Relaxed structures from a DFT study of interstitial H next to interstitial H in BN (F-43m)

They can include metastable forms and reference structures, such as a clean host or a free molecule. Learned potentials proposed many of the starting structures, and made any amorphous part.

A periodic cell (B128H2N128, charge +2), relaxed in HSE06:
258
Lattice="-7.1926 7.1926 7.1926 7.1926 -7.1926 7.1926 7.1926 7.1926 -7.1926" pbc="T T T"
B 7.191 7.193 -7.191
B 7.191 5.393 -5.394
B 5.397 7.195 -5.395
N 8.088 4.492 -4.493
N 6.292 6.295 -4.497
N 4.497 8.094 -4.495
B 10.782 3.589 -3.59
B 5.39 5.405 -3.606
B 8.984 5.388 -3.59
B 3.601 7.2 -3.593
B 7.19 7.191 -3.595
N 11.684 2.693 -2.694
N 6.289 4.501 -2.705
N 9.882 4.488 -2.691
N 4.493 6.299 -2.701
N 8.087 6.29 -2.694
N 2.705 8.096 -2.69
B 10.793 1.795 -1.797
B 5.368 3.641 -1.844
B 8.986 3.593 -1.793
B 3.585 5.411 -1.809
B 7.19 5.399 -1.797
B 1.799 7.198 -1.794
B 5.394 7.197 -1.798
B 3.602 8.994 -1.791
B 1.804 10.795 -1.79
N 0.898 0.901 -0.899
N 4.489 0.919 -0.906
N 2.684 2.708 -0.91
N 6.273 2.703 -0.906
N 9.882 2.689 -0.893
N 4.484 4.508 -0.91
N 8.083 4.489 -0.895
N 2.694 6.298 -0.901
N 6.292 6.294 -0.899
N 0.9 8.094 -0.898
N 4.497 8.093 -0.897
N 2.702 9.894 -0.895
N 0.903 11.692 -0.895
B 5.137 2.055 -0.224
B 3.579 0.003 0.013
B 1.785 1.799 -0.002
B 9.005 1.798 0.015
B 3.551 3.641 -0.02
B 7.19 3.614 0.013
B 1.788 5.404 -0.005
B 5.393 5.408 -0.002
B 3.596 7.197 -0.001
B 1.8 8.993 0.001
B 5.394 8.988 0.002
B 0.002 10.79 0.001
H 6.22 0.972 0.164
N 0.898 -0.899 0.901
N 4.498 -0.89 0.905
N -0.899 0.899 0.899
N 2.693 0.9 0.9
N 9.895 0.898 0.899
N 0.898 2.696 0.896
N 4.481 2.711 0.894
N 8.082 2.694 0.905
N -0.9 4.494 0.898
N 2.689 4.503 0.895
N 6.292 4.499 0.9
N 9.889 4.495 0.903
N 0.897 6.295 0.897
N 4.496 6.294 0.896
N -0.898 8.091 0.898
N 2.698 8.092 0.898
N 0.9 9.89 0.9
N 4.495 9.889 0.901
N -0.898 11.688 0.898
H 7.049 0.143 1.219
N 6.334 0.858 1.152
B 3.583 -1.809 1.81
B 1.789 -0.006 1.804
B 9.032 0.012 1.808
B -0.002 1.795 1.797
B 3.572 1.789 1.806
B 10.8 1.806 1.805
B -1.796 3.597 1.798
B 1.793 3.593 1.793
B 5.403 3.62 1.806
B 9.001 3.609 1.81
B 0.001 5.392 1.791
B 3.599 5.399 1.793
B 7.198 5.404 1.804
B 1.8 7.191 1.791
B 5.397 7.194 1.797
B 0 8.99 1.792
B 3.595 8.988 1.798
B 1.795 10.786 1.8
B 5.315 -0.036 1.893
B 7.228 1.877 1.893
N 4.49 -2.703 2.703
N 2.691 -0.904 2.703
N 6.284 -0.919 2.722
N 9.891 -0.897 2.694
N 0.898 0.896 2.697
N 4.466 0.9 2.726
N 8.111 0.908 2.722
N -0.898 2.695 2.695
N 2.697 2.695 2.693
N 6.292 2.726 2.726
N 9.895 2.702 2.703
N -2.694 4.499 2.7
N 0.902 4.49 2.69
N 4.497 4.495 2.693
N 8.096 4.501 2.703
N -0.897 6.292 2.694
N 2.702 6.29 2.69
N 6.296 6.294 2.697
N 0.9 8.089 2.694
N 4.497 8.09 2.695
N -0.901 9.89 2.694
N 2.694 9.886 2.7
B 5.384 -1.819 3.62
B 8.986 -1.793 3.595
B 3.573 -0.007 3.621
B 7.194 -0.002 3.624
B -1.795 1.799 3.598
B 1.795 1.79 3.597
B 5.388 1.804 3.619
B 9.011 1.808 3.62
B -3.59 3.603 3.602
B 0.005 3.584 3.585
B 3.601 3.591 3.593
B 7.199 3.619 3.621
B -1.795 5.394 3.589
B 1.812 5.38 3.576
B 5.402 5.397 3.597
B 0.005 7.187 3.575
B 3.608 7.187 3.585
B -1.804 8.996 3.575
B 1.798 8.987 3.589
B 5.393 8.988 3.598
B -0.004 10.789 3.589
N 6.289 -2.705 4.503
N 9.882 -2.69 4.487
N 4.488 -0.905 4.504
N 8.09 -0.898 4.499
N -0.899 0.899 4.496
N 2.688 0.895 4.504
N 6.292 0.9 4.5
N -2.694 2.701 4.499
N 0.901 2.69 4.49
N 4.495 2.697 4.5
N 8.098 2.704 4.504
N -4.489 4.502 4.502
N -0.895 4.487 4.486
N 2.705 4.487 4.486
N 6.298 4.504 4.504
N -2.69 6.301 4.5
N 0.912 6.281 4.477
N 4.502 6.291 4.49
N -0.899 8.092 4.485
N 2.705 8.087 4.486
N -2.709 9.901 4.479
N 0.891 9.882 4.5
B 0.027 5.344 5.343
B 1.848 7.165 5.343
B -3.641 9.017 5.349
B 7.188 -5.395 5.394
B 5.39 -3.602 5.401
B 8.973 -3.585 5.383
B 3.59 -1.804 5.403
B 7.186 -1.799 5.399
B 1.792 -0.004 5.401
B 5.39 -0.004 5.402
B 0.001 1.793 5.393
B 3.596 1.791 5.399
B 7.196 1.802 5.402
B -1.796 3.591 5.396
B 1.811 3.575 5.38
B 5.401 3.596 5.399
B -3.593 5.398 5.4
B 3.617 5.381 5.38
B 7.196 5.4 5.401
B -1.791 7.202 5.363
B 5.399 7.192 5.393
B -0.01 8.983 5.363
N 6.292 -4.498 6.295
N 4.491 -2.702 6.298
N 8.086 -2.694 6.292
N 2.692 -0.904 6.298
N 6.291 -0.9 6.295
N 0.896 0.897 6.296
N 4.495 0.896 6.295
N -0.897 2.696 6.293
N 2.701 2.69 6.291
N 6.296 2.697 6.295
N -2.689 4.503 6.299
N 0.912 4.477 6.279
N 4.502 4.491 6.291
N -4.49 6.302 6.298
N -0.88 6.284 6.279
N 2.715 6.28 6.279
N 6.295 6.296 6.296
N 0.908 8.073 6.279
N 4.496 8.09 6.293
B 0.263 6.929 6.92
B 5.397 -5.395 7.195
B 3.597 -3.597 7.198
B 7.188 -3.597 7.191
B 1.797 -1.797 7.198
B 5.392 -1.8 7.194
B -0.001 0.001 7.195
B 3.595 -0.003 7.194
B 7.191 0.001 7.191
B 1.799 1.792 7.191
B 5.397 1.795 7.191
B -3.596 3.595 7.198
B 0.002 3.58 7.189
B 3.61 3.582 7.187
B 1.857 5.335 7.164
B -5.396 5.395 7.198
B -1.798 5.38 7.207
B 5.4 5.393 7.191
B 3.612 7.19 7.189
N 4.496 -4.495 8.094
N 0.899 -0.899 8.094
N 4.495 -0.9 8.092
N -0.899 0.899 8.092
N 2.697 0.898 8.091
N 0.898 2.695 8.089
N 4.499 2.693 8.089
N -4.495 4.496 8.096
N -0.899 4.489 8.092
N 2.712 4.48 8.087
N 0.939 6.253 8.065
N 4.497 6.294 8.089
B 3.599 -1.796 8.993
B 1.799 0.002 8.991
B 5.395 -0.001 8.984
B -0.003 1.795 8.99
B 3.595 1.797 8.984
B -1.807 3.585 8.998
B 1.797 3.588 8.986
B 5.395 3.597 8.984
B -0.012 5.353 9.001
B 3.605 5.395 8.986
N 2.7 -0.896 9.892
N 0.897 0.9 9.888
N 4.495 0.901 9.886
N -0.902 2.696 9.891
N 2.693 2.699 9.883
N 0.897 4.494 9.886
N 4.493 4.499 9.883
B 1.804 -1.791 10.795
B 0.001 0.002 10.79
B 3.596 0.003 10.782
B 1.788 1.802 10.779
B -0.008 3.591 10.792
B 3.584 3.608 10.77
N 0.902 -0.895 11.691
N -0.899 0.899 11.688
N 2.691 0.903 11.681
N 0.894 2.699 11.684
B 1.793 0.003 12.589

A periodic cell (B128H2N128), relaxed in HSE06:
258
Lattice="-7.1926 7.1926 7.1926 7.1926 -7.1926 7.1926 7.1926 7.1926 -7.1926" pbc="T T T"
B 7.194 5.393 -5.394
B 5.397 7.19 -5.393
N 4.499 4.493 -4.492
N 8.092 4.495 -4.496
N 6.295 6.292 -4.494
B 3.597 3.595 -3.595
B 7.193 3.596 -3.597
B 5.396 5.393 -3.595
B 8.988 5.393 -3.595
B 3.597 7.191 -3.596
B 7.192 7.19 -3.596
B 5.392 8.987 -3.6
N 4.496 2.696 -2.696
N 8.091 2.7 -2.7
N 2.697 4.496 -2.698
N 6.293 4.494 -2.695
N 4.495 6.293 -2.698
N 8.09 6.291 -2.695
N 6.291 8.088 -2.699
N 4.491 9.885 -2.7
B 3.594 1.801 -1.797
B 7.19 1.802 -1.8
B 10.797 1.802 -1.803
B 5.391 3.598 -1.797
B 8.99 3.596 -1.798
B 3.594 5.396 -1.8
B 7.191 5.393 -1.797
B 5.393 7.191 -1.799
B 3.594 8.989 -1.8
B 1.799 10.79 -1.796
N 0.899 0.899 -0.9
N 4.493 0.907 -0.889
N 11.697 0.904 -0.901
N 2.693 2.701 -0.9
N 6.285 2.699 -0.889
N 9.892 2.7 -0.899
N 4.491 4.499 -0.9
N 8.089 4.494 -0.897
N 2.695 6.295 -0.902
N 6.293 6.293 -0.9
N 0.899 8.092 -0.9
N 4.493 8.09 -0.901
N 2.697 9.89 -0.9
N 0.901 11.69 -0.898
B 0 0 0
B 3.593 0.004 0.004
B 1.795 1.799 -0.001
B 5.343 1.849 0.017
B 8.992 1.802 0.002
B 3.579 3.613 0.001
B 7.188 3.599 0.004
B 1.793 5.399 -0.002
B 5.393 5.397 -0.001
B 8.989 5.393 0.001
B 3.596 7.193 -0.003
B 7.192 7.192 0
B 1.799 8.991 -0.002
B 5.392 8.987 -0.002
B 0.003 10.789 0
H 6.718 0.475 0.474
N 0.899 -0.9 0.899
N 4.493 -0.889 0.907
N 11.697 -0.901 0.904
N -0.898 0.897 0.897
N 2.693 0.902 0.902
N 9.889 0.896 0.896
N 0.897 2.696 0.895
N 4.461 2.731 0.908
N 8.081 2.699 0.907
N 11.687 2.696 0.897
N 2.688 4.504 0.896
N 6.29 4.499 0.902
N 9.887 4.494 0.899
N 0.897 6.295 0.896
N 4.497 6.295 0.895
N -0.898 8.09 0.898
N 2.699 8.093 0.895
N 0.901 9.891 0.897
N -0.896 11.686 0.901
N 6.151 1.041 1.041
B 3.594 -1.797 1.801
B 7.19 -1.8 1.802
B 10.797 -1.803 1.802
B 1.795 -0.001 1.799
B 5.343 0.017 1.849
B 8.992 0.002 1.802
B -0.002 1.794 1.794
B 3.576 1.809 1.809
B 7.175 1.85 1.85
B 10.788 1.796 1.796
B 1.792 3.596 1.793
B 5.383 3.616 1.809
B 8.989 3.598 1.801
B -0.003 5.392 1.792
B 3.596 5.4 1.793
B 7.193 5.397 1.799
B 1.8 7.195 1.792
B 5.398 7.194 1.794
B 0.002 8.992 1.795
B 3.599 8.992 1.794
B -1.795 10.786 1.8
B 1.799 10.791 1.796
N 4.496 -2.696 2.696
N 8.091 -2.7 2.7
N 2.693 -0.9 2.701
N 6.285 -0.889 2.699
N 9.892 -0.899 2.7
N 0.897 0.895 2.695
N 4.462 0.908 2.731
N 8.081 0.907 2.699
N 11.687 0.897 2.696
N -0.901 2.689 2.689
N 2.688 2.701 2.701
N 6.284 2.731 2.731
N 9.888 2.696 2.696
N 0.897 4.487 2.685
N 4.491 4.504 2.701
N 8.092 4.499 2.701
N -0.905 6.291 2.688
N 2.705 6.295 2.685
N 6.297 6.295 2.695
N -2.696 8.09 2.698
N 0.901 8.097 2.688
N 4.503 8.093 2.689
N -0.897 9.888 2.698
N 2.699 9.893 2.693
B 3.597 -3.595 3.595
B 7.193 -3.597 3.596
B 5.391 -1.797 3.598
B 8.99 -1.798 3.596
B 3.579 0.001 3.613
B 7.188 0.004 3.599
B 1.792 1.793 3.596
B 5.383 1.809 3.616
B 8.989 1.801 3.598
B -0.001 3.581 3.581
B 3.593 3.6 3.6
B 7.191 3.613 3.613
B 10.787 3.595 3.595
B -1.802 5.39 3.588
B 1.804 5.388 3.571
B 5.399 5.4 3.596
B -3.597 7.191 3.596
B 0.002 7.19 3.575
B 3.611 7.194 3.581
B -1.797 8.989 3.597
B 1.802 8.994 3.588
N 0.907 6.285 4.425
N 4.499 -4.492 4.493
N 8.092 -4.496 4.495
N 2.697 -2.698 4.496
N 6.293 -2.695 4.494
N 4.491 -0.9 4.499
N 8.089 -0.897 4.494
N 2.688 0.896 4.504
N 6.29 0.902 4.499
N 9.887 0.899 4.494
N 0.897 2.685 4.487
N 4.491 2.701 4.504
N 8.092 2.701 4.499
N -4.495 4.496 4.496
N -0.906 4.469 4.469
N 2.699 4.493 4.493
N 6.296 4.504 4.504
N -2.701 6.293 4.492
N 4.507 6.295 4.487
N -4.494 8.091 4.497
N -0.896 8.089 4.495
N 2.723 8.098 4.469
B 7.194 -5.394 5.393
B 5.396 -3.595 5.393
B 8.988 -3.595 5.393
B 3.594 -1.8 5.396
B 7.191 -1.797 5.393
B 1.793 -0.002 5.399
B 5.393 -0.001 5.397
B 8.989 0.001 5.393
B -0.003 1.792 5.392
B 3.596 1.793 5.4
B 7.193 1.799 5.397
B -1.802 3.588 5.39
B 1.804 3.571 5.388
B 5.399 3.596 5.4
B -3.597 5.394 5.394
B -0.009 5.352 5.352
B 3.621 5.388 5.388
B 7.194 5.399 5.399
B -5.393 7.193 5.396
B -1.802 7.195 5.393
B 1.84 7.201 5.352
B 5.4 7.195 5.392
H 0.992 6.2 6.2
N 6.295 -4.494 6.292
N 4.495 -2.697 6.293
N 8.09 -2.695 6.291
N 2.695 -0.901 6.295
N 6.293 -0.9 6.293
N 0.897 0.896 6.295
N 4.497 0.895 6.295
N -0.905 2.688 6.291
N 2.705 2.685 6.295
N 6.297 2.696 6.295
N 0.907 4.425 6.285
N -2.701 4.492 6.293
N 4.507 4.487 6.295
N -4.494 6.295 6.295
N -0.937 6.254 6.254
N 2.767 6.285 6.285
N 6.296 6.295 6.295
N 0.938 8.129 6.254
B 0.363 6.829 6.829
B 5.397 -5.393 7.19
B 3.597 -3.596 7.191
B 7.192 -3.596 7.19
B 5.393 -1.799 7.191
B 3.596 -0.003 7.193
B 7.192 0 7.192
B 1.8 1.792 7.195
B 5.398 1.794 7.194
B -3.597 3.596 7.191
B 0.002 3.575 7.19
B 3.611 3.581 7.193
B -5.393 5.396 7.193
B -1.802 5.393 7.195
B 1.84 5.352 7.201
B 5.4 5.392 7.195
B 3.617 7.19 7.19
N 6.291 -2.699 8.088
N 0.899 -0.9 8.092
N 4.493 -0.901 8.09
N -0.898 0.898 8.09
N 2.699 0.895 8.093
N -2.696 2.698 8.09
N 0.901 2.688 8.097
N 4.503 2.689 8.093
N -4.494 4.497 8.091
N -0.896 4.495 8.089
N 2.723 4.469 8.098
N 0.938 6.254 8.129
B 5.392 -3.6 8.987
B 3.594 -1.8 8.989
B 1.799 -0.002 8.991
B 5.392 -0.002 8.987
B 0.002 1.795 8.992
B 3.599 1.794 8.992
B -1.797 3.597 8.989
B 1.802 3.588 8.994
N 4.491 -2.7 9.885
N 2.697 -0.9 9.89
N 0.901 0.897 9.891
N -0.897 2.698 9.888
N 2.699 2.693 9.893
B 1.799 -1.796 10.79
B 0.003 0 10.789
B -1.795 1.8 10.786
B 1.799 1.796 10.791
N 0.901 -0.898 11.69
N -0.896 0.901 11.686

A periodic cell (B128H2N128, charge +2), relaxed in DD-r2SCAN (22.4% exact exchange):
258
Lattice="-7.1836 7.1836 7.1836 7.1836 -7.1836 7.1836 7.1836 7.1836 -7.1836" pbc="T T T"
B 7.181 7.184 -7.181
N 8.08 6.286 -6.283
B 7.18 5.387 -5.387
B 5.389 7.187 -5.387
N 8.077 4.486 -4.486
N 6.283 6.288 -4.491
N 4.49 8.085 -4.488
B 10.767 3.585 -3.585
B 5.382 5.399 -3.601
B 8.971 5.382 -3.585
B 3.596 7.192 -3.588
B 7.18 7.182 -3.589
N 11.668 2.69 -2.689
N 6.28 4.496 -2.7
N 9.869 4.483 -2.686
N 4.486 6.291 -2.697
N 8.076 6.282 -2.689
N 2.7 8.086 -2.685
B 10.779 1.793 -1.793
B 5.36 3.637 -1.841
B 8.974 3.589 -1.789
B 3.579 5.405 -1.806
B 7.179 5.392 -1.793
B 1.795 7.19 -1.79
B 5.386 7.188 -1.795
B 3.596 8.984 -1.788
B 1.801 10.782 -1.786
N 0.896 0.9 -0.897
N 4.483 0.92 -0.903
N 11.673 0.896 -0.898
N 2.679 2.705 -0.908
N 6.262 2.7 -0.903
N 9.868 2.685 -0.891
N 4.477 4.503 -0.908
N 8.071 4.483 -0.892
N 2.689 6.291 -0.899
N 6.283 6.287 -0.897
N 0.898 8.084 -0.896
N 4.491 8.084 -0.895
N 2.697 9.882 -0.893
N 0.901 11.678 -0.893
B 5.13 2.053 -0.223
B 3.573 0.003 0.014
B 1.781 1.798 -0.001
B 8.993 1.796 0.016
B 3.544 3.638 -0.019
B 7.179 3.609 0.014
B 1.785 5.398 -0.004
B 5.385 5.401 -0.001
B 3.591 7.188 0
B 1.796 8.982 0.002
B 5.387 8.977 0.003
B 0.001 10.777 0.002
B 3.591 10.775 0.007
H 6.208 0.974 0.172
N 4.492 -0.888 0.906
N 11.674 -0.897 0.896
N -0.899 0.898 0.899
N 2.688 0.9 0.9
N 9.882 0.898 0.899
N 0.896 2.693 0.896
N 4.475 2.707 0.892
N 8.07 2.691 0.906
N -0.899 4.489 0.898
N 2.685 4.498 0.894
N 6.283 4.494 0.9
N 9.875 4.489 0.903
N 0.895 6.287 0.896
N 4.489 6.287 0.896
N -0.898 8.081 0.898
N 2.693 8.082 0.898
N 0.897 9.878 0.9
N 4.488 9.877 0.901
N -0.899 11.674 0.898
H 7.035 0.147 1.211
N 6.325 0.858 1.153
B 3.578 -1.806 1.809
B 1.785 -0.006 1.803
B 9.02 0.013 1.807
B -0.003 1.793 1.796
B 3.567 1.786 1.805
B 10.786 1.805 1.804
B -1.794 3.593 1.797
B 1.79 3.589 1.792
B 5.396 3.616 1.805
B 8.989 3.605 1.809
B 0 5.385 1.79
B 3.594 5.393 1.792
B 7.188 5.397 1.803
B 1.797 7.183 1.79
B 5.39 7.185 1.796
B -0.001 8.979 1.79
B 3.589 8.977 1.797
B 1.792 10.773 1.799
B 5.307 -0.036 1.893
B 7.219 1.875 1.893
N 4.483 -2.699 2.7
N 11.67 -2.689 2.688
N 2.686 -0.902 2.701
N 6.274 -0.917 2.72
N 9.877 -0.895 2.691
N 0.896 0.895 2.695
N 4.459 0.899 2.724
N 8.1 0.908 2.72
N -0.898 2.692 2.693
N 2.693 2.691 2.69
N 6.284 2.723 2.724
N 9.882 2.699 2.7
N -2.692 4.494 2.698
N 0.9 4.484 2.687
N 4.491 4.489 2.69
N 8.085 4.496 2.701
N -0.897 6.285 2.691
N 2.698 6.282 2.687
N 6.288 6.287 2.695
N 0.898 8.079 2.691
N 4.491 8.08 2.693
N -0.901 9.878 2.691
N 2.689 9.874 2.698
B 7.174 -3.597 3.596
B 5.376 -1.816 3.617
B 8.973 -1.79 3.591
B 3.568 -0.007 3.618
B 7.184 -0.001 3.621
B -1.794 1.798 3.595
B 1.792 1.788 3.593
B 5.381 1.802 3.616
B 8.999 1.806 3.617
B -3.586 3.599 3.599
B 0.004 3.58 3.581
B 3.596 3.587 3.589
B 7.189 3.615 3.618
B -1.793 5.388 3.585
B 1.809 5.373 3.572
B 5.394 5.391 3.593
B 0.005 7.178 3.571
B 3.603 7.179 3.581
B -1.803 8.986 3.572
B 1.795 8.976 3.585
B 5.385 8.977 3.595
B -0.005 10.776 3.586
N 8.075 -4.487 4.487
N 6.28 -2.701 4.498
N 9.869 -2.686 4.482
N 4.481 -0.904 4.499
N 8.079 -0.897 4.494
N -0.899 0.898 4.491
N 2.684 0.894 4.5
N 6.283 0.899 4.496
N -2.691 2.698 4.494
N 0.9 2.687 4.485
N 4.489 2.694 4.495
N 8.087 2.701 4.499
N -4.484 4.497 4.497
N -0.894 4.482 4.481
N 2.701 4.481 4.481
N 6.289 4.499 4.5
N -2.687 6.294 4.496
N 0.91 6.273 4.472
N 4.495 6.283 4.485
N -0.899 8.082 4.48
N 2.701 8.077 4.481
N -2.707 9.889 4.474
N 0.888 9.87 4.496
B 0.026 5.337 5.337
B 1.845 7.157 5.337
B -3.638 9.006 5.342
B 7.178 -5.387 5.388
B 5.382 -3.598 5.396
B 8.961 -3.58 5.377
B 3.584 -1.802 5.397
B 7.176 -1.796 5.393
B 1.788 -0.004 5.396
B 5.382 -0.004 5.396
B 0 1.791 5.388
B 3.59 1.789 5.393
B 7.186 1.8 5.396
B -1.794 3.587 5.39
B 1.808 3.571 5.374
B 5.393 3.592 5.393
B -3.59 5.392 5.394
B 3.611 5.374 5.374
B 7.186 5.394 5.396
B -1.79 7.194 5.357
B 5.392 7.183 5.388
B -0.011 8.972 5.357
N 6.283 -4.492 6.289
N 4.484 -2.699 6.291
N 8.075 -2.691 6.284
N 2.688 -0.902 6.291
N 6.282 -0.899 6.288
N 0.894 0.896 6.289
N 4.488 0.895 6.288
N -0.897 2.693 6.286
N 2.697 2.687 6.284
N 6.288 2.694 6.288
N -2.686 4.498 6.293
N 0.91 4.472 6.272
N 4.495 4.486 6.284
N -4.485 6.295 6.291
N -0.879 6.277 6.272
N 2.711 6.272 6.272
N 6.286 6.288 6.289
N 0.905 8.061 6.272
B 0.261 6.921 6.912
B 5.389 -5.388 7.187
B 3.591 -3.592 7.19
B 7.178 -3.592 7.183
B 1.794 -1.795 7.19
B 5.384 -1.797 7.186
B -0.002 0.002 7.187
B 3.589 -0.002 7.186
B 7.181 0.001 7.183
B 1.795 1.79 7.183
B 5.389 1.793 7.183
B 0.001 3.576 7.18
B 3.605 3.578 7.178
B 1.854 5.328 7.156
B -5.39 5.389 7.19
B -1.797 5.373 7.2
B 5.392 5.387 7.183
B 3.607 7.181 7.18
N 4.489 -4.489 8.085
N 0.897 -0.897 8.085
N 4.488 -0.898 8.083
N -0.899 0.898 8.083
N 2.692 0.897 8.082
N 0.896 2.692 8.08
N 4.492 2.69 8.08
N -4.491 4.491 8.087
N -0.899 4.484 8.083
N 2.707 4.476 8.077
N 0.936 6.247 8.054
B 3.593 -1.793 8.983
B 1.795 0.002 8.981
B 5.387 0 8.974
B -0.004 1.793 8.98
B 3.589 1.796 8.973
B -1.806 3.581 8.987
B 1.794 3.584 8.975
B 5.387 3.593 8.973
B -0.014 5.346 8.991
B 3.599 5.389 8.975
N 2.696 -0.894 9.881
N 0.895 0.9 9.877
N 4.488 0.9 9.875
N -0.902 2.693 9.879
N 2.688 2.696 9.872
N 0.894 4.489 9.874
B 1.801 -1.788 10.783
B 0 0.002 10.778
B 3.59 0.004 10.769
B 1.784 1.8 10.766
B 3.578 3.605 10.758
N 0.9 -0.893 11.678
N -0.899 0.898 11.675
N 2.687 0.903 11.667
B 1.79 0.003 12.574
